Relaxed surfaces of LiO2Al5N4 (P2/m)

Miller indices refer to the conventional cell with roughly a = 5.0 Å, b = 3.1 Å, c = 16.4 Å, beta = 90.8°. A slab's termination, or an adsorbate's site, needn't be the most stable one. Unless it was free, the lattice is the bulk crystal's, which may come from another functional.

A (212) slab (60 Al, 12 Li, 48 N and 24 O atoms), relaxed in r2SCAN:
144
Lattice="7.9331 0 0 -3.256 16.6385 0 0 0 27.4696" pbc="T T F"
Al 2.754 13.94 7.858
O 2.711 15.636 8.027
N 1.453 12.79 8.084
Al 0.018 7.879 8.334
N 6.492 6.874 8.392
N 0.113 9.632 8.398
Al 6.9 5.18 8.743
Li 1.064 16.276 8.715
N 5.552 4.036 8.867
Al 0.124 13.332 9.11
Al 5.711 2.328 9.243
N 3.952 13.478 9.233
O -2.666 16.254 9.221
Al -1.176 10.426 9.294
O 4.294 1.385 9.401
N 1.39 7.411 9.523
Al 2.548 12.162 9.515
Al 3.835 15.425 9.452
N 2.887 10.427 9.639
Al 1.446 9.398 9.697
Li 0.708 1.246 9.758
O 0.213 14.941 9.788
N 0.362 4.896 9.93
Al 2.289 5.604 9.918
Al 5.525 7.496 9.851
N -1.076 12.179 9.913
O 7.057 2.085 10.312
N 4.044 6.418 10.296
N 5.623 9.349 10.255
Al 4.691 4.662 10.394
Li -1.402 15.814 10.422
Al 5.233 12.99 10.54
N 3.027 3.872 10.673
Al 3.367 1.999 10.79
Al 0.344 6.583 10.828
Al 4.06 10.101 10.935
O 2.794 15.669 10.914
Al -0.464 3.652 11.125
N 1.624 12.86 11.111
O 1.937 1.081 11.227
Al 1.321 14.732 11.189
N 0.446 9.939 11.386
N -1.204 7.2 11.472
Al 0.117 11.806 11.45
O -2.239 14.41 11.537
Li 6.177 0.81 11.578
Al -1.154 9.025 11.744
N 5.853 4.366 11.849
N 4.466 11.763 11.801
Al 3.363 7.094 11.915
O 4.537 1.756 12.128
N 1.741 6.128 12.111
N 3.301 8.923 12.232
Al 2.207 4.264 12.329
Li 4.133 15.335 12.345
Al 2.871 12.484 12.503
N 0.641 3.291 12.602
O 0.37 15.132 12.649
Al 1.042 1.46 12.705
Al 6.082 6.009 12.727
Al 1.676 9.631 12.803
Al -1.145 14.219 12.914
Al 4.964 3.209 13.037
N -0.723 12.384 13.014
O 7.476 0.566 13.08
Li 3.741 0.371 13.273
Al 5.621 11.417 13.264
N 4.513 6.746 13.409
N 6.022 9.562 13.364
O 3.243 13.977 13.408
Al 4.462 8.606 13.695
N 2.029 11.266 13.698
N 3.387 3.964 13.772
Al 0.954 6.625 13.774
O 2.172 1.253 14.062
N -0.606 5.669 14.105
N 0.902 8.485 14.06
Al -0.206 3.814 14.205
Li 1.674 14.859 14.197
Al 0.451 12.021 14.432
O -2.061 14.665 14.39
N 6.139 2.846 14.455
Al 6.56 1.012 14.555
Al 3.739 5.6 14.667
Al -0.666 9.221 14.743
O 5.046 0.099 14.821
Al 4.373 13.771 14.765
N 4.775 11.939 14.868
Al 2.544 2.746 14.966
Al 3.209 10.966 15.14
Li -1.973 16.534 15.125
N 2.115 6.308 15.238
O 0.878 13.474 15.342
N 3.674 9.103 15.359
Al 2.052 8.137 15.554
N -0.438 10.864 15.62
N 0.949 3.468 15.668
Al 6.57 6.206 15.725
O 7.654 0.82 15.932
Li -0.762 14.421 15.892
Al 5.299 3.425 16.02
N -1.314 8.03 15.998
N 4.969 5.292 16.083
O 3.478 14.15 16.243
Al 4.095 0.498 16.28
Al -2.053 11.579 16.345
N 3.791 2.371 16.359
Al 1.356 5.13 16.535
Al 5.071 8.647 16.641
O -0.634 16.2 16.556
Al 2.049 13.231 16.68
N 2.388 11.359 16.797
Al 0.182 2.24 16.93
Li 3.562 16.055 17.048
Al 0.725 10.568 17.075
N -0.208 5.882 17.215
N 1.372 8.812 17.174
O -1.641 13.145 17.157
N 5.053 10.335 17.54
N 6.491 3.052 17.556
Al -0.109 7.735 17.618
Al 3.126 9.627 17.551
O 5.203 0.29 17.682
Li 4.708 13.985 17.712
N 2.528 4.803 17.83
Al 3.969 5.833 17.773
N 4.026 7.82 17.946
Al 2.867 3.068 17.954
Al -1.676 16.444 18.018
O 1.122 13.845 18.069
N 1.464 1.753 18.236
Al 6.591 4.805 18.175
Al -0.295 12.902 18.227
O 4.826 15.615 18.249
Al 5.291 1.899 18.36
N -0.137 11.195 18.603
Al -1.485 10.05 18.726
Li 1.096 15.593 18.755
N 5.302 5.598 19.072
Al 5.398 7.351 19.136
N -1.077 8.356 19.078
N 3.963 2.44 19.386
O -0.552 16.233 19.442
Al 2.661 1.291 19.612
